Relaxed surfaces of GaHfRu2 (Fm-3m)

Miller indices refer to the conventional cell with roughly a = 6.2 Å. A slab's termination, or an adsorbate's site, needn't be the most stable one. Unless it was free, the lattice is the bulk crystal's, which may come from another functional.

A (110) slab (7 Ga, 7 Hf and 14 Ru atoms), relaxed in r2SCAN:
28
Lattice="4.4088 0 0 0 6.2349 0 0 0 28.2263" pbc="T T F"
Ga 0 0 7.51
Ru 2.204 1.458 7.564
Hf 0 3.117 7.554
Ru 2.204 4.777 7.564
Hf 2.204 0 9.745
Ru 0 1.584 9.681
Ga 2.204 3.117 9.68
Ru 0 4.651 9.681
Ga 0 0 11.93
Ru 2.204 1.565 11.898
Hf 0 3.117 11.916
Ru 2.204 4.67 11.898
Hf 2.204 0 14.113
Ru 0 1.562 14.113
Ga 2.204 3.117 14.113
Ru 0 4.673 14.113
Ga 0 0 16.296
Ru 2.204 1.565 16.328
Hf 0 3.117 16.311
Ru 2.204 4.67 16.328
Hf 2.204 0 18.481
Ru 0 1.584 18.545
Ga 2.204 3.117 18.547
Ru 0 4.651 18.545
Ga 0 0 20.716
Ru 2.204 1.458 20.662
Hf 0 3.117 20.672
Ru 2.204 4.777 20.662

A (331) slab (16 Ga, 16 Hf and 32 Ru atoms), relaxed in r2SCAN:
64
Lattice="8.8175 0 0 2.2044 9.6087 0 0 0 26.4432" pbc="T T F"
Ga 2.207 9.545 7.702
Ru 8.928 8.046 7.972
Ru 4.301 8.06 7.975
Hf 2.212 6.536 8.324
Hf 6.608 6.535 8.34
Ru 4.435 4.958 8.683
Ru 8.799 4.957 8.676
Ga 2.192 3.542 8.982
Ga 6.626 3.525 8.955
Ru 8.813 2.108 9.193
Ru 4.415 2.166 9.316
Hf 2.234 0.515 9.622
Hf 6.581 0.51 9.62
Ru 2.203 8.575 10.037
Ru 6.611 8.578 9.96
Ga 4.403 7.072 10.387
Ga 8.823 7.069 10.384
Ru 2.203 5.568 10.729
Ru 6.616 5.576 10.711
Hf 4.411 4.041 11.129
Hf 8.816 4.029 11.118
Ru 2.204 2.507 11.435
Ru 6.614 2.506 11.428
Ga 4.404 1.015 11.775
Ga 8.822 1.021 11.772
Ru 4.408 9.12 12.109
Ru 8.819 9.119 12.101
Hf 2.204 7.602 12.527
Hf 6.615 7.61 12.499
Ru 4.413 6.083 12.854
Ru 8.814 6.077 12.852
Ga 2.199 4.55 13.219
Ga 6.619 4.553 13.224
Ru 4.404 3.02 13.589
Ru 8.821 3.025 13.592
Hf 2.203 1.493 13.944
Hf 6.614 1.501 13.916
Ru 2.202 9.592 14.342
Ru 6.614 9.591 14.334
Ga 4.413 8.088 14.669
Ga 8.813 8.082 14.671
Ru 2.204 6.597 15.015
Ru 6.614 6.596 15.008
Hf 4.407 5.062 15.315
Hf 8.819 5.074 15.325
Ru 2.201 3.527 15.732
Ru 6.614 3.535 15.715
Ga 4.415 2.031 16.056
Ga 8.812 2.034 16.059
Ru 6.614 0.528 16.406
Ru 2.207 0.525 16.483
Hf 2.236 8.593 16.824
Hf 6.583 8.588 16.821
Ru 4.403 6.937 17.127
Ru 8.822 6.995 17.25
Ga 2.191 5.578 17.488
Ga 6.625 5.561 17.461
Ru 4.382 4.145 17.76
Ru 8.836 4.146 17.767
Hf 2.209 2.568 18.103
Hf 6.606 2.567 18.12
Ru 4.517 1.043 18.468
Ru 8.707 1.057 18.471
Ga 8.815 9.167 18.742

A (210) slab (16 Ga, 16 Hf and 32 Ru atoms), relaxed in r2SCAN:
64
Lattice="6.2349 0 0 0 13.9418 0 0 0 26.1534" pbc="T T F"
Ru 1.66 2.126 7.759
Ru 4.575 2.126 7.759
Ga 0 0.132 8.193
Hf 0 6.73 8.308
Ga 3.117 6.798 8.32
Hf 3.117 13.915 8.293
Ru 1.656 4.805 8.876
Ru 4.579 4.805 8.876
Ru 1.397 11.907 8.97
Ru 4.838 11.907 8.97
Hf 3.117 9.87 9.529
Hf 0 2.759 9.645
Ga 0 9.747 9.598
Ga 3.117 2.736 9.734
Ru 1.547 7.684 10.163
Ru 4.688 7.684 10.163
Ru 1.573 0.659 10.324
Ru 4.662 0.659 10.324
Ga 0 5.548 10.956
Hf 3.117 5.572 10.988
Ga 3.117 12.517 10.998
Hf 0 12.55 11.08
Ru 1.589 10.431 11.641
Ru 4.646 10.431 11.641
Ru 1.548 3.482 11.698
Ru 4.687 3.482 11.698
Ga 0 1.384 12.421
Hf 3.117 1.374 12.398
Hf 0 8.385 12.358
Ga 3.117 8.372 12.354
Ru 1.55 6.291 13.033
Ru 4.685 6.291 13.033
Ru 1.567 13.227 13.12
Ru 4.668 13.227 13.12
Ga 3.117 4.192 13.733
Hf 0 4.203 13.755
Ga 0 11.146 13.8
Hf 3.117 11.134 13.795
Ru 1.569 2.095 14.456
Ru 4.666 2.095 14.456
Ru 1.528 9.088 14.513
Ru 4.707 9.088 14.513
Hf 3.117 6.969 15.073
Hf 0 0.005 15.166
Ga 3.117 0.029 15.197
Ga 0 7.002 15.156
Ru 1.544 4.917 15.829
Ru 4.691 4.917 15.829
Ru 1.57 11.835 15.991
Ru 4.665 11.835 15.991
Ga 0 2.841 16.42
Hf 3.117 2.818 16.508
Hf 0 9.649 16.625
Ga 3.117 9.772 16.555
Ru 1.72 7.612 17.183
Ru 4.515 7.612 17.183
Ru 1.462 0.772 17.277
Ru 4.773 0.772 17.277
Ga 0 12.72 17.834
Hf 3.117 12.789 17.846
Hf 0 5.603 17.86
Ga 3.117 5.445 17.96
Ru 1.457 3.451 18.394
Ru 4.778 3.451 18.394

A (111) slab (8 Ga, 8 Hf and 16 Ru atoms), relaxed in r2SCAN with the first 14 atoms held:
32
Lattice="4.4088 0 0 0 7.6362 0 0 0 29.399" pbc="T T F"
Hf 2.204 1.273 12
Hf 0 5.091 12
Ru 0 0 12.9
Ru 2.204 3.818 12.9
Ga 0 2.545 13.8
Ga 2.204 6.364 13.8
Ru 2.204 1.273 14.699
Ru 0 5.091 14.699
Hf 0 0 15.599
Hf 2.204 3.818 15.599
Ru 0 2.545 16.499
Ru 2.204 6.364 16.499
Ga 2.204 1.273 17.399
Ga 0 5.091 17.399
Ru 0 0.021 7.721
Hf 0 2.536 8.478
Hf 2.204 6.365 8.467
Ru 2.204 1.276 9.274
Ru 0 5.096 9.313
Ga 2.204 3.808 10.215
Ga 0 0.018 10.267
Ru 0 2.562 11.016
Ru 2.204 6.344 11.041
Ru 0 0.026 18.279
Ru 2.204 3.794 18.282
Hf 2.204 6.349 19.079
Hf 0 2.57 19.254
Ru 2.204 1.196 20.197
Ru 0 5.142 20.169
Ga 2.204 3.877 20.831
Ga 0 0.009 20.962
Ru 2.204 6.443 21.559
